Relaxed structures: P63/mmc Re(0001) on P213 RuSi(100)

10 cells of Re(0001) on 3 of RuSi(100), with [1-100] along [010]; the film is strained by +2.5% and −1.3% in the plane and −0.3% along its normal. The learned potential PET-MAD placed the film on the substrate, for up to three pairs of terminations. DFT then relaxed up to 6 Å on each side of the interface, with the rest of the substrate held and the rest of the film rigid, and the same atoms of each slab alone.

The interface (Re60Ru60Si60), relaxed in r2SCAN+rVV10:
180
Lattice="4.7012 0 0 0 14.1035 0 0 0 48" pbc="T T F"
Ru 0.489 2.013 6.618
Si 2.884 2.802 6.649
Ru 0.489 6.714 6.618
Si 2.884 7.503 6.649
Ru 0.489 11.415 6.618
Si 2.884 12.204 6.649
Si 0.423 4.338 7.346
Si 0.423 9.039 7.346
Si 0.423 13.74 7.346
Ru 2.851 0.481 7.5
Ru 2.851 5.182 7.5
Ru 2.851 9.883 7.5
Si 4.277 1.938 8.84
Ru 1.84 2.915 8.833
Si 4.277 6.639 8.84
Ru 1.84 7.616 8.833
Si 4.277 11.34 8.84
Ru 1.84 12.317 8.833
Si 1.954 0.434 9.713
Si 1.954 5.135 9.713
Si 1.954 9.836 9.713
Ru 4.151 4.15 9.852
Ru 4.151 8.851 9.852
Ru 4.151 13.552 9.852
Ru 0.548 1.786 11.072
Ru 0.548 6.488 11.072
Ru 0.548 11.189 11.072
Si 2.766 2.766 11.224
Si 2.766 7.467 11.224
Si 2.766 12.168 11.224
Si 0.413 4.288 12.044
Si 0.413 8.99 12.044
Si 0.413 13.691 12.044
Ru 2.915 0.565 12.196
Ru 2.915 5.266 12.196
Ru 2.915 9.967 12.196
Ru 1.786 2.915 13.417
Ru 1.786 7.617 13.417
Ru 1.786 12.318 13.417
Si 4.288 1.938 13.569
Si 4.288 6.639 13.569
Si 4.288 11.34 13.569
Si 1.938 0.413 14.395
Si 1.938 5.114 14.395
Si 1.938 9.815 14.395
Ru 4.136 4.136 14.547
Ru 4.136 8.838 14.547
Ru 4.136 13.539 14.547
Ru 0.565 1.786 15.768
Ru 0.565 6.487 15.768
Ru 0.565 11.188 15.768
Si 2.763 2.763 15.92
Si 2.763 7.465 15.92
Si 2.763 12.166 15.92
Si 0.413 4.288 16.745
Si 0.413 8.99 16.745
Si 0.413 13.691 16.745
Ru 2.915 0.565 16.897
Ru 2.915 5.266 16.897
Ru 2.915 9.967 16.897
Ru 1.786 2.915 18.118
Ru 1.786 7.617 18.118
Ru 1.786 12.318 18.118
Si 4.288 1.938 18.27
Si 4.288 6.639 18.27
Si 4.288 11.34 18.27
Si 1.938 0.413 19.096
Si 1.938 5.114 19.096
Si 1.938 9.815 19.096
Ru 4.136 4.136 19.248
Ru 4.136 8.838 19.248
Ru 4.136 13.539 19.248
Ru 0.565 1.786 20.469
Ru 0.565 6.487 20.469
Ru 0.565 11.188 20.469
Si 2.763 2.763 20.621
Si 2.763 7.465 20.621
Si 2.763 12.166 20.621
Si 0.413 4.288 21.447
Si 0.413 8.99 21.447
Si 0.413 13.691 21.447
Ru 2.915 0.565 21.599
Ru 2.915 5.266 21.599
Ru 2.915 9.967 21.599
Ru 1.786 2.915 22.82
Ru 1.786 7.617 22.82
Ru 1.786 12.318 22.82
Si 4.288 1.938 22.971
Si 4.288 6.639 22.971
Si 4.288 11.34 22.971
Si 1.948 0.411 23.786
Si 1.936 5.13 23.817
Si 1.921 9.802 23.794
Ru 4.126 8.82 23.947
Ru 4.151 13.527 23.899
Ru 4.143 4.155 23.956
Ru 0.578 1.78 25.133
Ru 0.533 11.178 25.15
Ru 0.584 6.508 25.201
Si 2.791 2.75 25.304
Si 2.751 12.17 25.283
Si 2.752 7.504 25.43
Si 0.465 4.285 26.149
Si 0.471 13.666 26.063
Ru 2.936 0.524 26.186
Si 0.425 8.954 26.154
Ru 2.852 9.948 26.208
Ru 2.937 5.308 26.304
Ru 1.842 2.776 27.494
Ru 1.791 12.293 27.501
Si 4.328 1.815 27.731
Ru 1.714 7.549 27.734
Si 4.214 11.382 27.666
Si 4.14 6.611 28.067
Si 1.87 0.447 28.382
Si 1.833 4.987 28.402
Si 1.74 9.912 28.403
Ru 4.149 4.032 28.46
Ru 4.051 9.092 28.479
Ru 4.223 13.642 28.466
Re 0.616 11.537 30.068
Re 3.032 1.78 30.168
Re 0.686 5.99 30.286
Re 3.032 7.389 30.432
Re 0.799 3.118 30.505
Re 2.887 12.878 30.503
Re 0.634 0.313 30.646
Re 3.067 4.62 30.643
Re 0.757 8.705 30.574
Re 3.043 10.2 30.605
Re 3.71 0.34 32.591
Re 1.438 1.72 32.633
Re 3.765 3.086 32.593
Re 1.404 4.552 32.619
Re 3.825 5.97 32.628
Re 1.445 7.309 32.628
Re 3.762 8.744 32.635
Re 1.39 10.209 32.609
Re 3.807 11.612 32.618
Re 1.375 12.952 32.627
Re 0.668 0.312 34.832
Re 3.025 4.533 34.849
Re 3.025 1.716 34.95
Re 0.673 3.136 34.87
Re 0.677 5.943 34.944
Re 3.031 7.364 34.907
Re 0.681 8.768 34.863
Re 3.022 10.181 34.864
Re 3.017 13.001 34.867
Re 0.666 11.584 34.968
Re 3.775 0.307 37.051
Re 1.425 1.717 37.051
Re 3.775 3.128 37.051
Re 1.425 4.538 37.051
Re 3.775 5.948 37.051
Re 1.425 7.359 37.051
Re 3.775 8.769 37.051
Re 1.425 10.18 37.051
Re 3.775 11.59 37.051
Re 1.425 13 37.051
Re 0.658 0.31 39.305
Re 3.009 1.721 39.305
Re 0.658 3.131 39.305
Re 3.009 4.541 39.305
Re 0.658 5.952 39.305
Re 3.009 7.362 39.305
Re 0.658 8.772 39.305
Re 3.009 10.183 39.305
Re 0.658 11.593 39.305
Re 3.009 13.003 39.305
Re 3.768 0.311 41.411
Re 1.417 1.721 41.411
Re 3.768 3.131 41.411
Re 1.417 4.542 41.411
Re 3.768 5.952 41.411
Re 1.417 7.362 41.411
Re 3.768 8.773 41.411
Re 1.417 10.183 41.411
Re 3.768 11.593 41.411
Re 1.417 13.004 41.411

The strained slab of P63/mmc Re(0001) alone (Re60), relaxed in r2SCAN+rVV10:
60
Lattice="4.7012 0 0 0 14.1035 0 0 0 24" pbc="T T F"
Re 0.699 0.262 6.577
Re 3.05 1.673 6.577
Re 0.699 3.083 6.577
Re 3.05 4.493 6.577
Re 0.699 5.904 6.577
Re 3.05 7.314 6.577
Re 0.699 8.725 6.577
Re 3.05 10.135 6.577
Re 0.699 11.545 6.577
Re 3.05 12.956 6.577
Re 3.827 0.262 8.649
Re 1.476 1.673 8.649
Re 3.827 3.083 8.649
Re 1.476 4.493 8.649
Re 3.827 5.904 8.649
Re 1.476 7.314 8.648
Re 3.827 8.724 8.649
Re 1.476 10.135 8.649
Re 3.827 11.545 8.649
Re 1.476 12.956 8.649
Re 0.7 0.263 10.955
Re 3.05 1.673 10.955
Re 0.7 3.083 10.955
Re 3.05 4.494 10.955
Re 0.7 5.904 10.955
Re 3.05 7.314 10.955
Re 0.7 8.725 10.955
Re 3.05 10.135 10.955
Re 0.7 11.545 10.955
Re 3.05 12.956 10.955
Re 3.803 0.262 13.099
Re 1.452 1.673 13.099
Re 3.803 3.083 13.099
Re 1.452 4.493 13.099
Re 3.803 5.904 13.099
Re 1.452 7.314 13.099
Re 3.803 8.724 13.099
Re 1.452 10.135 13.099
Re 3.803 11.545 13.099
Re 1.452 12.955 13.099
Re 0.685 0.265 15.353
Re 3.036 1.676 15.353
Re 0.685 3.086 15.353
Re 3.036 4.497 15.353
Re 0.685 5.907 15.353
Re 3.036 7.317 15.353
Re 0.685 8.727 15.353
Re 3.036 10.138 15.353
Re 0.685 11.548 15.353
Re 3.036 12.959 15.353
Re 3.795 0.266 17.459
Re 1.445 1.676 17.459
Re 3.795 3.087 17.459
Re 1.445 4.497 17.459
Re 3.795 5.907 17.459
Re 1.445 7.317 17.459
Re 3.795 8.728 17.459
Re 1.445 10.138 17.459
Re 3.795 11.549 17.459
Re 1.445 12.959 17.459
